Relaxed structures: Fm-3m SnTe(110) on I-42d CuGaSe2(110)

3 cells of SnTe(110) on 2 of CuGaSe2(110), with [1-1-2] along [1-10]; the film is strained by +1.9% and +0.6% in the plane and −0.8% along its normal. The learned potential PET-MAD placed the film on the substrate, for up to three pairs of terminations. DFT then relaxed up to 6 Å on each side of the interface, with the rest of the substrate held and the rest of the film rigid, and the same atoms of each slab alone.

The interface (24 Cu, 24 Ga, 48 Se, 30 Sn and 30 Te atoms), relaxed in r2SCAN+rVV10:
156
Lattice="4.6083 6.4309 0 -8.9742 6.4309 0 0 0 60.48" pbc="T T F"
Se -3.401 2.473 7.839
Se -5.584 8.904 7.839
Se -7.938 5.701 8.18
Se -1.146 5.7 8.18
Cu -1.494 3.41 8.784
Ga -5.898 6.819 8.759
Ga 0.893 6.819 8.759
Cu -3.676 9.841 8.784
Cu -6.474 9.459 9.98
Cu 0.317 9.459 9.98
Se 0.098 2.423 10.193
Se -4.485 5.522 10.189
Se 2.306 5.522 10.189
Ga -2.25 6.434 10.178
Ga 4.541 6.435 10.178
Se -2.085 8.853 10.193
Ga -1.067 3.226 12.148
Cu -5.586 6.423 12.134
Cu 1.205 6.423 12.134
Se -5.537 8.832 12.124
Se 1.254 8.832 12.124
Ga -3.25 9.657 12.148
Se -7.863 5.647 12.168
Se -1.071 5.647 12.168
Cu 0 0 14.127
Se 0.021 2.399 14.142
Ga -4.487 3.215 14.127
Ga 2.304 3.215 14.127
Se -4.448 5.639 14.112
Se 2.343 5.639 14.112
Cu -2.183 6.431 14.127
Se -2.161 8.83 14.142
Se -3.356 2.424 16.12
Cu -1.091 3.215 16.105
Se -1.07 5.615 16.09
Ga -5.579 6.431 16.105
Ga 1.213 6.431 16.105
Se -5.539 8.855 16.12
Cu -3.274 9.646 16.105
Se -3.253 12.045 16.09
Ga 0 0 18.083
Se 0.039 2.424 18.067
Cu -4.487 3.215 18.083
Cu 2.304 3.215 18.083
Se -4.466 5.615 18.098
Se 2.326 5.615 18.098
Ga -2.183 6.431 18.083
Se -2.144 8.855 18.067
Se -5.557 8.83 20.045
Se 1.234 8.83 20.045
Ga -1.091 3.215 20.061
Se -7.843 5.639 20.076
Se -1.052 5.639 20.076
Cu -5.579 6.431 20.061
Cu 1.213 6.431 20.061
Ga -3.274 9.646 20.061
Cu 0 0 22.039
Ga -4.487 3.215 22.039
Ga 2.304 3.215 22.039
Se -4.448 5.639 22.023
Se 2.343 5.639 22.023
Cu -2.183 6.431 22.039
Se 0.021 2.399 22.054
Se -2.161 8.83 22.054
Se -3.356 2.424 24.032
Cu -1.091 3.215 24.017
Se -1.07 5.615 24.001
Ga -5.579 6.431 24.017
Ga 1.213 6.431 24.017
Se -5.539 8.855 24.032
Cu -3.274 9.646 24.017
Se -3.253 12.045 24.001
Se -2.118 8.839 25.911
Ga 0.005 0.023 25.987
Se 0.052 2.443 25.968
Cu -4.486 3.242 25.985
Se -4.472 5.63 26.031
Se 2.331 5.61 26.011
Ga -2.179 6.419 26.006
Cu -6.646 9.634 26.032
Se -3.374 2.441 27.943
Cu 1.16 6.489 27.906
Ga -3.246 9.624 27.887
Ga -1.073 3.188 27.987
Se -7.813 5.632 27.962
Se -1.077 5.635 28.036
Cu -5.535 6.423 28.049
Se -5.535 8.817 28.003
Cu 4.258 6.588 29.493
Cu -2.433 6.539 29.815
Se 2.173 5.642 29.921
Se -2.158 8.891 29.877
Se -0.007 2.426 29.998
Ga -4.439 3.224 29.987
Ga 2.268 3.244 29.963
Se -4.584 5.645 30.104
Te -2.883 2.626 32.094
Sn -6.407 6.04 32.287
Sn -1.986 6.292 32.525
Te -6.129 9.046 32.499
Sn 2.462 6.215 32.588
Te -2.038 9.177 33.082
Te -4.289 5.873 34.44
Sn 0.327 2.735 34.709
Te 0.169 5.806 34.674
Sn 0.306 9.231 34.728
Te -4.132 12.291 34.89
Sn -4.169 9.252 34.983
Sn -6.631 5.984 37.045
Sn 2.612 6.039 37.006
Te -6.713 9.055 37.013
Te -1.949 2.624 37.093
Sn -1.953 5.96 37.15
Te -1.988 9.025 37.179
Sn 0.202 2.63 39.273
Te -4.285 5.846 39.273
Te 0.243 5.846 39.273
Sn -4.244 9.061 39.273
Sn 0.283 9.061 39.273
Te -4.204 12.277 39.273
Te -2.061 2.63 41.495
Sn -6.548 5.846 41.495
Sn -2.021 5.846 41.495
Sn 2.506 5.846 41.495
Te -6.508 9.061 41.495
Te -1.981 9.061 41.495
Sn 0.202 2.63 43.718
Te -4.285 5.846 43.718
Te 0.243 5.846 43.718
Sn -4.244 9.061 43.718
Sn 0.283 9.061 43.718
Te -4.204 12.277 43.718
Te -2.061 2.63 45.94
Sn -6.548 5.846 45.94
Sn -2.021 5.846 45.94
Sn 2.506 5.846 45.94
Te -6.508 9.061 45.94
Te -1.981 9.061 45.94
Sn 0.202 2.63 48.163
Te -4.285 5.846 48.163
Te 0.243 5.846 48.163
Sn -4.244 9.061 48.163
Sn 0.283 9.061 48.163
Te -4.204 12.277 48.163
Te -2.059 2.559 50.532
Te -6.505 8.99 50.532
Te -1.978 8.99 50.532
Sn -6.549 5.832 50.592
Sn -2.021 5.832 50.592
Sn 2.506 5.832 50.592
Sn 0.206 2.811 52.522
Sn -4.24 9.241 52.522
Sn 0.287 9.241 52.522
Te -4.29 5.732 52.608
Te 0.237 5.732 52.608
Te -4.209 12.163 52.608

The strained slab of Fm-3m SnTe(110) alone (30 Sn and 30 Te atoms), relaxed in r2SCAN+rVV10:
60
Lattice="4.6083 6.4309 0 -8.9742 6.4309 0 0 0 33.6" pbc="T T F"
Te -2.068 2.653 6.813
Te -6.515 9.083 6.813
Te -1.988 9.083 6.813
Sn -6.541 6.183 6.955
Sn -2.014 6.183 6.955
Sn 2.514 6.184 6.955
Sn 0.198 2.766 8.815
Sn -4.248 9.197 8.815
Sn 0.28 9.197 8.815
Te -4.279 5.901 8.933
Te 0.248 5.901 8.933
Te -4.199 12.332 8.934
Te -2.064 2.667 11.285
Sn -6.539 6.124 11.335
Sn -2.011 6.124 11.335
Sn 2.516 6.124 11.335
Te -6.51 9.098 11.285
Te -1.983 9.098 11.285
Sn 0.205 2.718 13.439
Te -4.282 5.934 13.439
Te 0.245 5.934 13.439
Sn -4.242 9.149 13.439
Sn 0.286 9.149 13.439
Te -4.201 12.365 13.439
Te -2.059 2.718 15.662
Sn -6.546 5.934 15.662
Sn -2.018 5.934 15.662
Sn 2.509 5.934 15.662
Te -6.505 9.149 15.662
Te -1.978 9.149 15.662
Sn 0.205 2.718 17.884
Te -4.282 5.934 17.884
Te 0.245 5.934 17.884
Sn -4.242 9.149 17.884
Sn 0.286 9.149 17.884
Te -4.201 12.365 17.884
Te -2.059 2.718 20.107
Sn -6.546 5.934 20.107
Sn -2.018 5.934 20.107
Sn 2.509 5.934 20.107
Te -6.505 9.149 20.107
Te -1.978 9.149 20.107
Sn 0.205 2.718 22.329
Te -4.282 5.934 22.329
Te 0.245 5.934 22.329
Sn -4.242 9.149 22.329
Sn 0.286 9.149 22.329
Te -4.201 12.365 22.329
Te -2.056 2.647 24.698
Te -6.503 9.078 24.698
Te -1.975 9.078 24.698
Sn -6.546 5.921 24.759
Sn -2.019 5.92 24.759
Sn 2.509 5.92 24.759
Sn 0.209 2.899 26.688
Sn -4.238 9.33 26.688
Sn 0.29 9.33 26.688
Te -4.287 5.82 26.775
Te 0.24 5.82 26.775
Te -4.207 12.251 26.775
